Relaxed structures: Fm-3m RbBr(110) on P63/mmc K3P(0001)

4 cells of RbBr(110) on 5 of K3P(0001), with [1-10] along [1-100]; the film is strained by +2.9% and +0.8% in the plane and −0.8% along its normal. The learned potential PET-MAD placed the film on the substrate, for up to three pairs of terminations. DFT then relaxed up to 6 Å on each side of the interface, with the rest of the substrate held and the rest of the film rigid, and the same atoms of each slab alone.

The interface (32 Br, 75 K, 25 P and 32 Rb atoms), relaxed in r2SCAN+rVV10:
164
Lattice="0 9.7718 0 -14.1044 -4.8859 0 0 0 56" pbc="T T F"
K -14.096 -1.627 6.94
K -8.454 -1.627 6.94
K -11.275 3.259 6.94
K -5.633 3.259 6.94
K -2.812 8.145 6.94
P -11.287 -3.267 8.698
K -11.275 -0.002 8.683
K -5.633 -0.002 8.683
P -8.467 1.619 8.698
P -2.825 1.619 8.698
K -14.096 4.884 8.683
K -8.454 4.884 8.683
K -2.812 4.884 8.683
P -5.646 6.505 8.698
P -0.004 6.505 8.698
K -8.464 -1.63 10.391
K -11.284 3.255 10.391
K -5.643 3.255 10.391
K -0.001 3.256 10.391
K -2.822 8.141 10.391
K -11.284 -3.257 12.021
K -8.463 1.629 12.021
K -2.821 1.629 12.021
K -5.642 6.515 12.021
K 0 6.515 12.021
P -8.463 -1.629 13.705
K -11.284 0 13.705
K -5.642 0 13.705
K 0 0 13.705
P -11.284 3.257 13.705
P -5.642 3.257 13.705
P 0 3.257 13.705
K -8.463 4.886 13.705
K -2.821 4.886 13.705
P -2.821 8.143 13.705
K -11.284 -3.257 15.388
K -8.463 1.629 15.388
K -2.821 1.629 15.388
K -5.642 6.515 15.388
K 0 6.515 15.388
K -8.463 -1.629 17.005
K -11.284 3.257 17.005
K -5.642 3.257 17.005
K 0 3.257 17.005
K -2.821 8.143 17.005
P -11.284 -3.257 18.688
K -11.284 0 18.688
K -5.642 0 18.688
K 0 0 18.688
P -8.463 1.629 18.688
P -2.821 1.629 18.688
K -8.463 4.886 18.688
K -2.821 4.886 18.688
P -5.642 6.515 18.688
P 0 6.515 18.688
K -8.463 -1.629 20.372
K -11.284 3.257 20.372
K -5.642 3.257 20.372
K 0 3.257 20.372
K -2.821 8.143 20.372
K -11.284 -3.257 21.988
K -8.463 1.629 21.988
K -2.821 1.629 21.988
K -5.642 6.515 21.988
K 0 6.515 21.988
P -8.463 -1.629 23.672
K -11.284 0 23.672
K -5.642 0 23.672
K 0 0 23.672
P -11.284 3.257 23.672
P -5.642 3.257 23.672
P 0 3.257 23.672
K -8.463 4.886 23.672
K -2.821 4.886 23.672
P -2.821 8.143 23.672
K -11.284 -3.257 25.355
K -8.463 1.629 25.355
K -2.821 1.629 25.355
K -5.642 6.515 25.355
K 0 6.515 25.355
K -14.098 -1.669 26.939
K -11.316 3.284 26.952
K -5.626 3.286 26.952
K -2.803 8.124 26.955
K -8.461 -1.581 27.226
K -8.457 4.96 28.393
P -11.321 -3.268 28.536
P -5.576 6.48 28.496
P -8.446 1.799 28.712
K -5.741 0.008 28.789
K -11.179 0.05 28.786
P -2.757 1.55 28.776
K -2.795 4.793 28.78
P -0.036 6.442 28.768
K -0.007 9.67 28.846
K -13.774 -1.752 30.216
K -5.411 3.145 30.325
K -11.401 3.237 30.336
K -3.233 7.972 30.254
K -10.403 -2.703 31.473
Rb -6.746 6.837 31.51
Rb -8.441 1.059 32.058
Rb -0.707 6.065 32.219
Br -5.248 0.248 32.303
Br -11.652 0.306 32.319
Rb -2.067 1.119 32.252
Br -12.866 -4.358 32.496
Br -3.983 5.355 32.469
Br -8.512 -1.812 34.413
Br -8.408 3.263 34.624
Rb -11.914 3.107 34.724
Rb -4.929 3.088 34.729
Br -1.342 3.244 34.728
Br -1.45 8.14 34.718
Rb -12.06 -1.843 34.821
Rb -4.851 7.904 34.802
Br -11.972 0.68 37.088
Rb -8.446 0.68 37.088
Br -4.92 0.68 37.088
Rb -1.394 0.68 37.088
Br -11.972 5.566 37.088
Rb -8.446 5.566 37.088
Br -4.92 5.566 37.088
Rb -1.394 5.566 37.088
Rb -11.972 -1.762 39.492
Br -8.446 -1.763 39.492
Rb -11.972 3.123 39.492
Br -8.446 3.123 39.492
Rb -4.92 3.123 39.492
Br -1.394 3.123 39.492
Rb -4.92 8.009 39.492
Br -1.394 8.009 39.492
Br -11.972 0.68 41.896
Rb -8.446 0.68 41.896
Br -4.92 0.68 41.896
Rb -1.394 0.68 41.896
Br -11.972 5.566 41.896
Rb -8.446 5.566 41.896
Br -4.92 5.566 41.896
Rb -1.394 5.566 41.896
Rb -11.972 -1.762 44.3
Br -8.446 -1.763 44.3
Rb -11.972 3.123 44.3
Br -8.446 3.123 44.3
Rb -4.92 3.123 44.3
Br -1.394 3.123 44.3
Rb -4.92 8.009 44.3
Br -1.394 8.009 44.3
Rb -8.437 0.682 46.746
Rb -1.385 0.682 46.746
Rb -8.437 5.567 46.746
Rb -1.385 5.567 46.746
Br -11.969 0.683 46.754
Br -4.917 0.683 46.754
Br -11.969 5.569 46.754
Br -4.917 5.569 46.754
Rb -11.974 -1.763 49.024
Br -8.447 -1.755 49.044
Rb -11.974 3.123 49.024
Br -8.447 3.13 49.044
Rb -4.921 3.123 49.024
Br -1.395 3.131 49.044
Rb -4.921 8.009 49.024
Br -1.395 8.016 49.044

The strained slab of Fm-3m RbBr(110) alone (32 Br and 32 Rb atoms), relaxed in r2SCAN+rVV10:
64
Lattice="0 9.7718 0 -14.1044 -4.8859 0 0 0 30.24" pbc="T T F"
Br -11.957 0.733 6.77
Rb -8.434 0.736 6.794
Br -4.91 0.746 6.763
Rb -1.361 0.735 6.794
Br -11.954 5.613 6.767
Rb -8.415 5.614 6.794
Br -4.909 5.623 6.764
Rb -1.367 5.62 6.794
Rb -11.944 -1.716 9.069
Br -8.432 -1.711 9.069
Rb -11.95 3.168 9.076
Br -8.428 3.181 9.075
Rb -4.898 3.178 9.072
Br -1.372 3.179 9.071
Rb -4.905 8.068 9.063
Br -1.376 8.065 9.07
Br -11.956 0.734 11.52
Rb -8.43 0.734 11.52
Br -4.904 0.734 11.52
Rb -1.378 0.734 11.52
Br -11.956 5.62 11.52
Rb -8.43 5.62 11.52
Br -4.904 5.62 11.52
Rb -1.378 5.62 11.52
Rb -11.956 -1.709 13.924
Br -8.43 -1.709 13.924
Rb -11.956 3.177 13.924
Br -8.43 3.177 13.924
Rb -4.904 3.177 13.924
Br -1.378 3.177 13.924
Rb -4.904 8.063 13.924
Br -1.378 8.063 13.924
Br -11.956 0.734 16.328
Rb -8.43 0.734 16.328
Br -4.904 0.734 16.328
Rb -1.378 0.734 16.328
Br -11.956 5.62 16.328
Rb -8.43 5.62 16.328
Br -4.904 5.62 16.328
Rb -1.378 5.62 16.328
Rb -11.956 -1.709 18.733
Br -8.43 -1.709 18.733
Rb -11.956 3.177 18.733
Br -8.43 3.177 18.733
Rb -4.904 3.177 18.733
Br -1.378 3.177 18.733
Rb -4.904 8.063 18.733
Br -1.378 8.063 18.733
Br -11.953 0.736 21.186
Rb -8.421 0.735 21.178
Br -4.901 0.736 21.186
Rb -1.369 0.735 21.178
Br -11.953 5.622 21.186
Rb -8.421 5.621 21.178
Br -4.901 5.622 21.186
Rb -1.369 5.621 21.178
Rb -11.957 -1.71 23.456
Br -8.431 -1.702 23.477
Rb -11.957 3.176 23.456
Br -8.431 3.184 23.477
Rb -4.905 3.176 23.456
Br -1.378 3.184 23.477
Rb -4.905 8.062 23.456
Br -1.378 8.07 23.477
